Relaxed crystal structures

GeMo7Si16O48 (P2), relaxed in r2SCAN+U:
{"group": "P2", "cell": {"a": 9.619, "b": 8.759, "c": 10.733, "beta": 109.5}, "sites": [["Ge", "1a", 0, 0.1033, 0], ["Mo", "1b", 0, 0.098, 0.5], ["Mo", "2e", -0.0014, 0.9027, 0.2446], ["Mo", "1c", 0.5, 0.5976, 0], ["Mo", "1d", 0.5, 0.598, 0.5], ["Mo", "2e", 0.4993, 0.4033, 0.2485], ["Si", "2e", 0.1929, 0.4068, 0.9904], ["Si", "2e", 0.1963, 0.5856, 0.2385], ["Si", "2e", 0.1959, 0.4154, 0.4893], ["Si", "2e", 0.1939, 0.5813, 0.7413], ["Si", "2e", 0.7003, 0.9163, 0.9913], ["Si", "2e", 0.6967, 0.0843, 0.2413], ["Si", "2e", 0.7002, 0.9162, 0.4941], ["Si", "2e", 0.7017, 0.0882, 0.7474], ["O", "2e", 0.1141, 0.0755, 0.1862], ["O", "2e", 0.1179, 0.924, 0.45], ["O", "2e", 0.121, 0.0743, 0.7033], ["O", "2e", 0.1169, 0.934, 0.9571], ["O", "2e", 0.6237, 0.5749, 0.2031], ["O", "2e", 0.622, 0.4251, 0.4531], ["O", "2e", 0.6215, 0.5768, 0.7046], ["O", "2e", 0.6242, 0.4219, 0.955], ["O", "2e", 0.1337, 0.234, 0.9751], ["O", "2e", 0.1367, 0.7576, 0.2179], ["O", "2e", 0.1354, 0.2437, 0.4685], ["O", "2e", 0.1333, 0.7532, 0.7252], ["O", "2e", 0.6407, 0.743, 0.9749], ["O", "2e", 0.6348, 0.2555, 0.2213], ["O", "2e", 0.6372, 0.7455, 0.475], ["O", "2e", 0.642, 0.2599, 0.7261], ["O", "2e", 0.1407, 0.4943, 0.1003], ["O", "2e", 0.1423, 0.5061, 0.3506], ["O", "2e", 0.1407, 0.4961, 0.6001], ["O", "2e", 0.1395, 0.4929, 0.8492], ["O", "2e", 0.6439, 0.9946, 0.1024], ["O", "2e", 0.6443, 0.0038, 0.354], ["O", "2e", 0.6513, 1.0017, 0.6067], ["O", "2e", 0.6392, 0.0034, 0.8513]]}

Mo7Si16PO48 (P1), relaxed in r2SCAN+U:
{"group": "P1", "cell": {"a": 9.584, "b": 8.704, "c": 10.717, "alpha": 90.12, "beta": 109.69, "gamma": 90.13}, "sites": [["P", "1a", 0.0003, 0.1053, 0.0017], ["Mo", "1a", -0.0006, 0.0983, 0.4985], ["Mo", "1a", 0.999, 0.9086, 0.2447], ["Mo", "1a", 0.0027, 0.9053, 0.7577], ["Mo", "1a", 0.5016, 0.5955, 0], ["Mo", "1a", 0.4997, 0.597, 0.4995], ["Mo", "1a", 0.4975, 0.4038, 0.2472], ["Mo", "1a", 0.5012, 0.4043, 0.7522], ["Si", "1a", 0.1885, 0.4016, 0.9899], ["Si", "1a", 0.8125, 0.4038, 0.0102], ["Si", "1a", 0.1955, 0.5904, 0.236], ["Si", "1a", 0.804, 0.5876, 0.7625], ["Si", "1a", 0.1939, 0.4173, 0.4866], ["Si", "1a", 0.8041, 0.4135, 0.5118], ["Si", "1a", 0.1911, 0.5776, 0.7415], ["Si", "1a", 0.8094, 0.5796, 0.2597], ["Si", "1a", 0.7051, 0.9167, 0.9919], ["Si", "1a", 0.2986, 0.9155, 0.0097], ["Si", "1a", 0.6951, 0.0828, 0.2435], ["Si", "1a", 0.3048, 0.0831, 0.7585], ["Si", "1a", 0.7032, 0.915, 0.496], ["Si", "1a", 0.2966, 0.9169, 0.5039], ["Si", "1a", 0.7051, 0.0907, 0.752], ["Si", "1a", 0.2933, 0.0918, 0.2464], ["O", "1a", 0.107, 0.0881, 0.1654], ["O", "1a", 0.8936, 0.0801, 0.8285], ["O", "1a", 0.1158, 0.9196, 0.4543], ["O", "1a", 0.8853, 0.9214, 0.5521], ["O", "1a", 0.1219, 0.0745, 0.7041], ["O", "1a", 0.8751, 0.0884, 0.2991], ["O", "1a", 0.113, 0.9446, 0.9601], ["O", "1a", 0.8902, 0.9486, 0.0363], ["O", "1a", 0.6246, 0.5696, 0.2007], ["O", "1a", 0.3744, 0.5747, 0.7969], ["O", "1a", 0.6211, 0.4227, 0.453], ["O", "1a", 0.377, 0.4252, 0.5478], ["O", "1a", 0.6213, 0.5788, 0.7063], ["O", "1a", 0.3792, 0.5768, 0.2951], ["O", "1a", 0.6286, 0.4159, 0.9565], ["O", "1a", 0.372, 0.4158, 0.0417], ["O", "1a", 0.1155, 0.2273, 0.9704], ["O", "1a", 0.8819, 0.229, 0.0223], ["O", "1a", 0.1448, 0.7622, 0.2075], ["O", "1a", 0.8639, 0.7608, 0.7875], ["O", "1a", 0.1339, 0.2441, 0.4643], ["O", "1a", 0.8659, 0.2416, 0.5393], ["O", "1a", 0.131, 0.7507, 0.7303], ["O", "1a", 0.859, 0.7527, 0.2749], ["O", "1a", 0.6463, 0.7409, 0.9745], ["O", "1a", 0.3572, 0.7407, 0.0231], ["O", "1a", 0.6232, 0.2503, 0.2151], ["O", "1a", 0.368, 0.255, 0.7823], ["O", "1a", 0.6395, 0.7439, 0.4774], ["O", "1a", 0.3653, 0.748, 0.5248], ["O", "1a", 0.6473, 0.2631, 0.7291], ["O", "1a", 0.3509, 0.2639, 0.2717], ["O", "1a", 0.1389, 0.4863, 0.1014], ["O", "1a", 0.8621, 0.4921, 0.8996], ["O", "1a", 0.1425, 0.5126, 0.3506], ["O", "1a", 0.8572, 0.5107, 0.6487], ["O", "1a", 0.1382, 0.4955, 0.5989], ["O", "1a", 0.8593, 0.4882, 0.3989], ["O", "1a", 0.1359, 0.483, 0.8466], ["O", "1a", 0.864, 0.4831, 0.1536], ["O", "1a", 0.6489, 0.9909, 0.1041], ["O", "1a", 0.3541, 0.9917, 0.8971], ["O", "1a", 0.6416, 0.0035, 0.3565], ["O", "1a", 0.3577, 0.0063, 0.6447], ["O", "1a", 0.6603, 0.0021, 0.6127], ["O", "1a", 0.3356, 0.0055, 0.3866], ["O", "1a", 0.6385, 0.0059, 0.8528], ["O", "1a", 0.3632, 0.0063, 0.1479]]}

Mo7Si16PO47N (P1), relaxed in r2SCAN+U:
{"group": "P1", "cell": {"a": 9.597, "b": 8.712, "c": 10.718, "alpha": 89.84, "beta": 109.68, "gamma": 89.88}, "sites": [["P", "1a", 0.0047, 0.106, -0.0057], ["Mo", "1a", 0.0006, 0.0957, 0.5018], ["Mo", "1a", 0.9967, 0.9058, 0.2407], ["Mo", "1a", 0.003, 0.9054, 0.7694], ["Mo", "1a", 0.4994, 0.5956, 0], ["Mo", "1a", 0.5007, 0.5972, 0.5004], ["Mo", "1a", 0.4987, 0.4038, 0.2474], ["Mo", "1a", 0.4991, 0.403, 0.7525], ["Si", "1a", 0.189, 0.4078, 0.99], ["Si", "1a", 0.8117, 0.3988, 0.0094], ["Si", "1a", 0.1973, 0.5896, 0.2379], ["Si", "1a", 0.8036, 0.5841, 0.7615], ["Si", "1a", 0.1943, 0.4162, 0.4882], ["Si", "1a", 0.8047, 0.4136, 0.5112], ["Si", "1a", 0.1912, 0.5822, 0.7409], ["Si", "1a", 0.8099, 0.576, 0.2579], ["Si", "1a", 0.6995, 0.9148, 0.9923], ["Si", "1a", 0.2972, 0.9177, 0.0078], ["Si", "1a", 0.6945, 0.081, 0.2431], ["Si", "1a", 0.3031, 0.081, 0.7571], ["Si", "1a", 0.705, 0.916, 0.4997], ["Si", "1a", 0.2975, 0.9166, 0.5034], ["Si", "1a", 0.7022, 0.0912, 0.753], ["Si", "1a", 0.2944, 0.0911, 0.2472], ["N", "1a", 0.1061, 0.9541, 0.9533], ["O", "1a", 0.1069, 0.0808, 0.1718], ["O", "1a", 0.8876, 0.0885, 0.8296], ["O", "1a", 0.1155, 0.922, 0.4478], ["O", "1a", 0.8863, 0.9233, 0.5542], ["O", "1a", 0.1216, 0.0765, 0.7034], ["O", "1a", 0.8773, 0.0731, 0.2965], ["O", "1a", 0.8825, 0.9386, 0.0413], ["O", "1a", 0.6267, 0.5732, 0.2028], ["O", "1a", 0.3751, 0.5727, 0.7984], ["O", "1a", 0.622, 0.4242, 0.4517], ["O", "1a", 0.3772, 0.4247, 0.5468], ["O", "1a", 0.6209, 0.5756, 0.7054], ["O", "1a", 0.3797, 0.5792, 0.2943], ["O", "1a", 0.6283, 0.4132, 0.9571], ["O", "1a", 0.3722, 0.4167, 0.0431], ["O", "1a", 0.118, 0.2354, 0.9758], ["O", "1a", 0.8859, 0.2255, 0.0267], ["O", "1a", 0.1387, 0.7629, 0.2144], ["O", "1a", 0.8565, 0.7585, 0.7816], ["O", "1a", 0.1321, 0.2445, 0.4644], ["O", "1a", 0.8641, 0.241, 0.5339], ["O", "1a", 0.1382, 0.7546, 0.7304], ["O", "1a", 0.8714, 0.7482, 0.2705], ["O", "1a", 0.6417, 0.7396, 0.9749], ["O", "1a", 0.3581, 0.7418, 0.0259], ["O", "1a", 0.6312, 0.2528, 0.219], ["O", "1a", 0.3669, 0.2526, 0.7795], ["O", "1a", 0.6397, 0.7455, 0.4788], ["O", "1a", 0.3629, 0.7461, 0.5226], ["O", "1a", 0.6433, 0.2629, 0.7263], ["O", "1a", 0.3515, 0.264, 0.2692], ["O", "1a", 0.1394, 0.4969, 0.0998], ["O", "1a", 0.8617, 0.4889, 0.8997], ["O", "1a", 0.1426, 0.511, 0.3502], ["O", "1a", 0.8573, 0.5059, 0.6489], ["O", "1a", 0.1399, 0.4964, 0.5995], ["O", "1a", 0.8615, 0.4928, 0.4004], ["O", "1a", 0.1363, 0.4858, 0.8461], ["O", "1a", 0.8639, 0.4799, 0.1527], ["O", "1a", 0.6432, 0.9885, 0.1053], ["O", "1a", 0.3584, 0.9917, 0.8973], ["O", "1a", 0.6445, 0.004, 0.3585], ["O", "1a", 0.3567, 0.0044, 0.6433], ["O", "1a", 0.659, 0.0025, 0.614], ["O", "1a", 0.3405, 0.0049, 0.3879], ["O", "1a", 0.6355, 0.0066, 0.854], ["O", "1a", 0.3632, 0.0059, 0.1482]]}

Mo7Si15BPO48 (P1), relaxed in r2SCAN+U:
{"group": "P1", "cell": {"a": 9.7, "b": 8.744, "c": 10.625, "alpha": 90.31, "beta": 109.96, "gamma": 89.59}, "sites": [["P", "1a", 0.0114, 0.1258, -0.0097], ["Mo", "1a", -0.0001, 0.0983, 0.5021], ["Mo", "1a", 0.9962, 0.9036, 0.2333], ["Mo", "1a", -0.0003, 0.9118, 0.7688], ["Mo", "1a", 0.5043, 0.5997, 0.003], ["Mo", "1a", 0.5003, 0.5989, 0.5015], ["Mo", "1a", 0.4977, 0.3974, 0.2454], ["Mo", "1a", 0.498, 0.4016, 0.7527], ["Si", "1a", 0.1913, 0.4183, 0.9886], ["Si", "1a", 0.8113, 0.4023, 0.008], ["Si", "1a", 0.1991, 0.5889, 0.2408], ["Si", "1a", 0.8022, 0.5877, 0.7619], ["Si", "1a", 0.1948, 0.4185, 0.4906], ["Si", "1a", 0.8018, 0.4134, 0.5108], ["Si", "1a", 0.1951, 0.5934, 0.7429], ["Si", "1a", 0.8118, 0.577, 0.2581], ["Si", "1a", 0.6948, 0.9119, 0.9923], ["B", "1a", 0.3669, 0.9208, 0.0207], ["Si", "1a", 0.6964, 0.0788, 0.2451], ["Si", "1a", 0.3029, 0.0802, 0.762], ["Si", "1a", 0.7054, 0.9134, 0.5003], ["Si", "1a", 0.2952, 0.9205, 0.4983], ["Si", "1a", 0.6998, 0.0937, 0.7518], ["Si", "1a", 0.2945, 0.0816, 0.2327], ["O", "1a", 0.1083, 0.089, 0.1604], ["O", "1a", 0.8828, 0.0984, 0.822], ["O", "1a", 0.1139, 0.9288, 0.4425], ["O", "1a", 0.8866, 0.9248, 0.5565], ["O", "1a", 0.122, 0.0774, 0.7081], ["O", "1a", 0.8765, 0.0724, 0.2965], ["O", "1a", 0.0876, 0.9745, 0.9532], ["O", "1a", 0.8744, 0.9325, 0.0498], ["O", "1a", 0.6278, 0.5649, 0.1974], ["O", "1a", 0.3781, 0.5756, 0.8022], ["O", "1a", 0.6202, 0.4249, 0.4518], ["O", "1a", 0.3762, 0.4269, 0.5464], ["O", "1a", 0.6212, 0.5765, 0.7074], ["O", "1a", 0.3799, 0.5743, 0.2942], ["O", "1a", 0.6306, 0.411, 0.9564], ["O", "1a", 0.3706, 0.4209, 0.0433], ["O", "1a", 0.1177, 0.2476, 0.9649], ["O", "1a", 0.89, 0.2299, 0.0247], ["O", "1a", 0.144, 0.7636, 0.2221], ["O", "1a", 0.8607, 0.7608, 0.7818], ["O", "1a", 0.1309, 0.2485, 0.4715], ["O", "1a", 0.8624, 0.2415, 0.5347], ["O", "1a", 0.14, 0.7648, 0.7335], ["O", "1a", 0.8654, 0.7485, 0.2706], ["O", "1a", 0.6458, 0.738, 0.966], ["O", "1a", 0.3842, 0.7644, 0.0231], ["O", "1a", 0.6341, 0.2505, 0.2196], ["O", "1a", 0.3667, 0.252, 0.7795], ["O", "1a", 0.641, 0.7432, 0.479], ["O", "1a", 0.3614, 0.7502, 0.5174], ["O", "1a", 0.6363, 0.2631, 0.72], ["O", "1a", 0.3551, 0.2534, 0.2584], ["O", "1a", 0.1376, 0.5022, 0.0987], ["O", "1a", 0.8629, 0.4922, 0.9], ["O", "1a", 0.1427, 0.5077, 0.3497], ["O", "1a", 0.8553, 0.5077, 0.6491], ["O", "1a", 0.1429, 0.508, 0.5999], ["O", "1a", 0.8589, 0.4917, 0.4005], ["O", "1a", 0.1372, 0.5001, 0.8463], ["O", "1a", 0.8664, 0.4781, 0.1541], ["O", "1a", 0.6368, 0.9857, 0.1054], ["O", "1a", 0.3569, 0.9963, 0.9052], ["O", "1a", 0.6442, 0.0024, 0.3593], ["O", "1a", 0.3517, 0.0037, 0.6431], ["O", "1a", 0.6561, -0.0012, 0.614], ["O", "1a", 0.3355, 0.0039, 0.3788], ["O", "1a", 0.6376, 0.0127, 0.857], ["O", "1a", 0.3613, -0.0058, 0.1335]]}

AlMo7Si15PO48 (P1), relaxed in r2SCAN+U:
{"group": "P1", "cell": {"a": 9.582, "b": 8.691, "c": 10.758, "alpha": 90.09, "beta": 109.73, "gamma": 90.19}, "sites": [["P", "1a", 0.0024, 0.1023, -0.0021], ["Mo", "1a", -0.0013, 0.0983, 0.4985], ["Mo", "1a", 0.9968, 0.9054, 0.2394], ["Mo", "1a", 0.0018, 0.9087, 0.7599], ["Mo", "1a", 0.5006, 0.593, 0.0005], ["Mo", "1a", 0.4996, 0.5977, 0.5005], ["Mo", "1a", 0.4978, 0.4038, 0.2478], ["Mo", "1a", 0.4996, 0.4042, 0.7525], ["Si", "1a", 0.1907, 0.4029, 0.9907], ["Si", "1a", 0.8113, 0.3982, 0.0076], ["Si", "1a", 0.1982, 0.5902, 0.2368], ["Si", "1a", 0.8046, 0.5865, 0.7631], ["Si", "1a", 0.1927, 0.4201, 0.487], ["Si", "1a", 0.8044, 0.416, 0.5116], ["Si", "1a", 0.1917, 0.58, 0.7426], ["Si", "1a", 0.8102, 0.5739, 0.2572], ["Si", "1a", 0.6993, 0.9138, 0.9889], ["Al", "1a", 0.3031, 0.9152, 0.0127], ["Si", "1a", 0.6926, 0.0796, 0.2407], ["Si", "1a", 0.3039, 0.0827, 0.7564], ["Si", "1a", 0.7047, 0.9139, 0.4972], ["Si", "1a", 0.2958, 0.9197, 0.5009], ["Si", "1a", 0.7019, 0.0907, 0.7499], ["Si", "1a", 0.2954, 0.0976, 0.2482], ["O", "1a", 0.1051, 0.0824, 0.1697], ["O", "1a", 0.8892, 0.083, 0.8256], ["O", "1a", 0.1129, 0.9219, 0.4459], ["O", "1a", 0.8869, 0.9206, 0.5528], ["O", "1a", 0.1191, 0.0765, 0.7009], ["O", "1a", 0.8767, 0.0737, 0.2942], ["O", "1a", 0.101, 0.9558, 0.9611], ["O", "1a", 0.8847, 0.9437, 0.0381], ["O", "1a", 0.6274, 0.5718, 0.2029], ["O", "1a", 0.3747, 0.5764, 0.797], ["O", "1a", 0.6217, 0.4251, 0.4527], ["O", "1a", 0.3756, 0.4269, 0.5474], ["O", "1a", 0.6218, 0.5785, 0.7059], ["O", "1a", 0.3807, 0.5826, 0.2949], ["O", "1a", 0.6291, 0.4067, 0.9548], ["O", "1a", 0.3737, 0.4071, 0.0435], ["O", "1a", 0.1155, 0.2308, 0.9743], ["O", "1a", 0.8831, 0.2241, 0.0227], ["O", "1a", 0.1376, 0.7632, 0.2103], ["O", "1a", 0.8643, 0.7602, 0.7879], ["O", "1a", 0.1282, 0.2481, 0.4614], ["O", "1a", 0.8639, 0.2425, 0.5345], ["O", "1a", 0.1296, 0.7522, 0.7323], ["O", "1a", 0.8722, 0.7471, 0.269], ["O", "1a", 0.6487, 0.7364, 0.9751], ["O", "1a", 0.3639, 0.7253, 0.0302], ["O", "1a", 0.6303, 0.2515, 0.2223], ["O", "1a", 0.363, 0.2574, 0.7777], ["O", "1a", 0.6413, 0.7426, 0.4783], ["O", "1a", 0.3636, 0.7502, 0.5216], ["O", "1a", 0.643, 0.2624, 0.7252], ["O", "1a", 0.347, 0.2733, 0.2761], ["O", "1a", 0.141, 0.494, 0.0999], ["O", "1a", 0.8625, 0.4892, 0.8992], ["O", "1a", 0.1426, 0.5154, 0.3502], ["O", "1a", 0.8581, 0.5098, 0.6494], ["O", "1a", 0.1381, 0.4996, 0.5988], ["O", "1a", 0.8617, 0.4933, 0.4003], ["O", "1a", 0.1381, 0.4826, 0.8472], ["O", "1a", 0.864, 0.4771, 0.1522], ["O", "1a", 0.6441, 0.9893, 0.1017], ["O", "1a", 0.3558, 0.9853, 0.887], ["O", "1a", 0.6471, -0.0006, 0.3567], ["O", "1a", 0.3531, 0.0123, 0.638], ["O", "1a", 0.6593, 0.0019, 0.6109], ["O", "1a", 0.3369, 0.01, 0.3872], ["O", "1a", 0.6369, 0.0036, 0.8504], ["O", "1a", 0.3701, 0.0184, 0.1551]]}

Mo7Si16AsO48 (P2), relaxed in r2SCAN+U:
{"group": "P2", "cell": {"a": 9.643, "b": 8.739, "c": 10.717, "beta": 109.54}, "sites": [["Mo", "1a", 0, 0, 0], ["Mo", "1b", 0, 0.9974, 0.5], ["Mo", "1c", 0.5, 0.5031, 0], ["Mo", "2e", 0.0012, 0.8091, 0.2533], ["Mo", "2e", 0.4978, 0.3062, 0.7459], ["Si", "2e", 0.1963, 0.4879, 0.7406], ["Si", "2e", 0.2003, 0.3177, 0.4893], ["Si", "2e", 0.2015, 0.319, 0.9944], ["Si", "2e", 0.2011, 0.496, 0.2473], ["Si", "2e", 0.3038, 0.9914, 0.2617], ["Si", "2e", 0.3047, 0.8202, 0.0111], ["Si", "2e", 0.3065, 0.9831, 0.7584], ["Si", "2e", 0.3087, 0.8127, 0.5078], ["As", "1d", 0.5, 0.5069, 0.5], ["O", "2e", 0.1225, 0.9816, 0.2051], ["O", "2e", 0.1232, 0.8299, 0.9528], ["O", "2e", 0.1258, 0.9788, 0.7061], ["O", "2e", 0.1332, 0.6584, 0.7217], ["O", "2e", 0.1295, 0.8145, 0.4534], ["O", "2e", 0.1372, 0.1492, 0.9765], ["O", "2e", 0.1407, 0.4131, 0.3526], ["O", "2e", 0.1452, 0.4062, 0.8539], ["O", "2e", 0.1437, 0.6675, 0.2235], ["O", "2e", 0.1469, 0.3975, 0.6022], ["O", "2e", 0.1574, 0.1434, 0.4741], ["O", "2e", 0.1558, 0.4066, 0.1083], ["O", "2e", 0.3579, 0.9136, 0.1487], ["O", "2e", 0.3639, 0.1642, 0.2835], ["O", "2e", 0.3616, 0.898, 0.9001], ["O", "2e", 0.3618, 0.8935, 0.6514], ["O", "2e", 0.3641, 0.8966, 0.3986], ["O", "2e", 0.3658, 0.6476, 0.034], ["O", "2e", 0.37, 0.1554, 0.7761], ["O", "2e", 0.3787, 0.4797, 0.7963], ["O", "2e", 0.3741, 0.6371, 0.5271], ["O", "2e", 0.3832, 0.326, 0.0494], ["O", "2e", 0.3871, 0.3446, 0.5421], ["O", "2e", 0.3882, 0.4831, 0.3169]]}

Mo7Si16AsO48 (P1), relaxed in HSE06:
{"group": "P1", "cell": {"a": 8.829, "b": 9.7, "c": 10.748, "alpha": 109.59, "beta": 90.78, "gamma": 90.56}, "sites": [["Mo", "1a", 0, 0, 0], ["Mo", "1a", 0.0025, 0.0034, 0.4987], ["Mo", "1a", 0.309, 0.4962, 0.2503], ["Mo", "1a", 0.5008, 0.5003, 0.4973], ["Mo", "1a", 0.5032, 0.4936, 0.9971], ["Mo", "1a", 0.8071, 0.0011, 0.748], ["Mo", "1a", 0.8086, 0.9981, 0.2507], ["Si", "1a", 0.3165, 0.7974, 0.9986], ["Si", "1a", 0.3195, 0.8055, 0.5031], ["Si", "1a", 0.3196, 0.1931, 0.9908], ["Si", "1a", 0.3242, 0.1962, 0.4833], ["Si", "1a", 0.4885, 0.1947, 0.7455], ["Si", "1a", 0.4882, 0.7992, 0.2525], ["Si", "1a", 0.4921, 0.8006, 0.7484], ["Si", "1a", 0.4926, 0.1911, 0.2378], ["Si", "1a", 0.8123, 0.3005, 0.0114], ["Si", "1a", 0.8152, 0.6971, 0.9958], ["Si", "1a", 0.8176, 0.6966, 0.4865], ["Si", "1a", 0.8204, 0.3055, 0.5053], ["Si", "1a", 0.9718, 0.698, 0.7447], ["Si", "1a", 0.9759, 0.3076, 0.7629], ["Si", "1a", 0.9933, 0.3005, 0.2576], ["Si", "1a", 0.9932, 0.6956, 0.2417], ["As", "1a", 0.265, 0.5075, 0.7646], ["O", "1a", 0.1424, 0.3799, 0.8005], ["O", "1a", 0.1425, 0.6408, 0.7394], ["O", "1a", 0.1471, 0.1337, 0.9757], ["O", "1a", 0.1497, 0.8654, 0.0195], ["O", "1a", 0.1501, 0.8693, 0.5207], ["O", "1a", 0.1507, 0.1395, 0.4738], ["O", "1a", 0.1613, 0.6317, 0.23], ["O", "1a", 0.1647, 0.3613, 0.2781], ["O", "1a", 0.314, 0.6148, 0.9443], ["O", "1a", 0.3312, 0.3736, 0.0501], ["O", "1a", 0.3312, 0.6249, 0.4516], ["O", "1a", 0.3471, 0.3758, 0.5177], ["O", "1a", 0.3969, 0.1354, 0.8475], ["O", "1a", 0.4034, 0.1584, 0.6038], ["O", "1a", 0.4032, 0.8567, 0.3926], ["O", "1a", 0.4037, 0.8419, 0.8861], ["O", "1a", 0.4055, 0.8475, 0.1389], ["O", "1a", 0.4065, 0.1341, 0.0963], ["O", "1a", 0.407, 0.8628, 0.644], ["O", "1a", 0.4076, 0.1313, 0.3434], ["O", "1a", 0.4738, 0.6179, 0.1997], ["O", "1a", 0.4808, 0.3723, 0.2951], ["O", "1a", 0.4904, 0.3723, 0.8174], ["O", "1a", 0.4989, 0.6224, 0.679], ["O", "1a", 0.6433, 0.6405, 0.9893], ["O", "1a", 0.6446, 0.3576, 0.039], ["O", "1a", 0.6471, 0.6258, 0.4616], ["O", "1a", 0.652, 0.369, 0.519], ["O", "1a", 0.6551, 0.1267, 0.7208], ["O", "1a", 0.6597, 0.8623, 0.2731], ["O", "1a", 0.661, 0.8682, 0.7746], ["O", "1a", 0.6632, 0.1317, 0.2252], ["O", "1a", 0.8303, 0.1194, 0.9517], ["O", "1a", 0.8304, 0.8774, 0.5441], ["O", "1a", 0.8308, 0.1246, 0.453], ["O", "1a", 0.8316, 0.8774, 0.0504], ["O", "1a", 0.8811, 0.355, 0.8962], ["O", "1a", 0.881, 0.6431, 0.8487], ["O", "1a", 0.8958, 0.6429, 0.599], ["O", "1a", 0.9035, 0.642, 0.3482], ["O", "1a", 0.9045, 0.3614, 0.6481], ["O", "1a", 0.9085, 0.3568, 0.3973], ["O", "1a", 0.9118, 0.6418, 0.0982], ["O", "1a", 0.9131, 0.3539, 0.1464], ["O", "1a", 0.9718, 0.8782, 0.7979], ["O", "1a", 0.9755, 0.1268, 0.7015], ["O", "1a", 0.979, 0.1197, 0.203], ["O", "1a", 0.9808, 0.8766, 0.2975]]}

GaMo7Si15AsO48 (P1), relaxed in r2SCAN+U:
{"group": "P1", "cell": {"a": 9.625, "b": 8.742, "c": 10.785, "alpha": 90.14, "beta": 109.58, "gamma": 90.29}, "sites": [["As", "1a", -0.0007, 0.101, 0.9968], ["Mo", "1a", 0.9988, 0.098, 0.4962], ["Mo", "1a", 0.9967, 0.9036, 0.243], ["Mo", "1a", 0.0005, 0.9057, 0.7539], ["Mo", "1a", 0.5016, 0.5928, 0.0022], ["Mo", "1a", 0.4998, 0.5978, 0.5011], ["Mo", "1a", 0.498, 0.404, 0.2504], ["Mo", "1a", 0.4985, 0.4037, 0.7517], ["Si", "1a", 0.1942, 0.4083, 0.9922], ["Si", "1a", 0.8076, 0.4059, 0.0071], ["Si", "1a", 0.1983, 0.5897, 0.2392], ["Si", "1a", 0.8041, 0.5852, 0.7609], ["Si", "1a", 0.1935, 0.4194, 0.4881], ["Si", "1a", 0.804, 0.4145, 0.5106], ["Si", "1a", 0.1939, 0.5812, 0.7429], ["Si", "1a", 0.8081, 0.5765, 0.2586], ["Si", "1a", 0.6956, 0.9146, 0.9878], ["Ga", "1a", 0.3092, 0.9173, 0.0116], ["Si", "1a", 0.6916, 0.081, 0.2393], ["Si", "1a", 0.3043, 0.0834, 0.7523], ["Si", "1a", 0.703, 0.9126, 0.4934], ["Si", "1a", 0.299, 0.9194, 0.5003], ["Si", "1a", 0.6977, 0.0883, 0.7439], ["Si", "1a", 0.2987, 0.0997, 0.2517], ["O", "1a", 0.1105, 0.0794, 0.1794], ["O", "1a", 0.884, 0.0813, 0.8126], ["O", "1a", 0.1167, 0.9226, 0.4467], ["O", "1a", 0.8847, 0.9218, 0.5484], ["O", "1a", 0.1205, 0.0736, 0.6983], ["O", "1a", 0.8749, 0.0739, 0.2925], ["O", "1a", 0.1001, 0.9441, 0.9538], ["O", "1a", 0.881, 0.9384, 0.0413], ["O", "1a", 0.6265, 0.5713, 0.2044], ["O", "1a", 0.376, 0.576, 0.7981], ["O", "1a", 0.6221, 0.4254, 0.4539], ["O", "1a", 0.3755, 0.428, 0.5477], ["O", "1a", 0.6222, 0.5759, 0.7051], ["O", "1a", 0.38, 0.5822, 0.2968], ["O", "1a", 0.6267, 0.4116, 0.9533], ["O", "1a", 0.3759, 0.4099, 0.0462], ["O", "1a", 0.1249, 0.2352, 0.9721], ["O", "1a", 0.8711, 0.2306, 0.0234], ["O", "1a", 0.1355, 0.761, 0.2138], ["O", "1a", 0.8627, 0.7585, 0.7807], ["O", "1a", 0.1289, 0.2482, 0.4619], ["O", "1a", 0.8635, 0.2419, 0.5299], ["O", "1a", 0.1306, 0.7521, 0.7282], ["O", "1a", 0.8699, 0.7493, 0.2725], ["O", "1a", 0.6465, 0.7384, 0.9771], ["O", "1a", 0.3698, 0.722, 0.0403], ["O", "1a", 0.6313, 0.2526, 0.2269], ["O", "1a", 0.361, 0.2581, 0.7771], ["O", "1a", 0.6418, 0.7412, 0.478], ["O", "1a", 0.3661, 0.7506, 0.5243], ["O", "1a", 0.6379, 0.2589, 0.7238], ["O", "1a", 0.3497, 0.2744, 0.2837], ["O", "1a", 0.1424, 0.4942, 0.1022], ["O", "1a", 0.8612, 0.4934, 0.8991], ["O", "1a", 0.1427, 0.5143, 0.352], ["O", "1a", 0.8584, 0.5042, 0.6499], ["O", "1a", 0.1399, 0.4972, 0.601], ["O", "1a", 0.8608, 0.4946, 0.4005], ["O", "1a", 0.1408, 0.491, 0.8508], ["O", "1a", 0.8613, 0.4855, 0.1509], ["O", "1a", 0.6408, 0.9953, 0.0983], ["O", "1a", 0.3648, 0.98, 0.8784], ["O", "1a", 0.6461, 0.995, 0.3525], ["O", "1a", 0.355, 0.0185, 0.6333], ["O", "1a", 0.6543, 0.0016, 0.6043], ["O", "1a", 0.3427, 0.0041, 0.3861], ["O", "1a", 0.64, -0.0008, 0.8477], ["O", "1a", 0.3748, 0.0328, 0.1547]]}
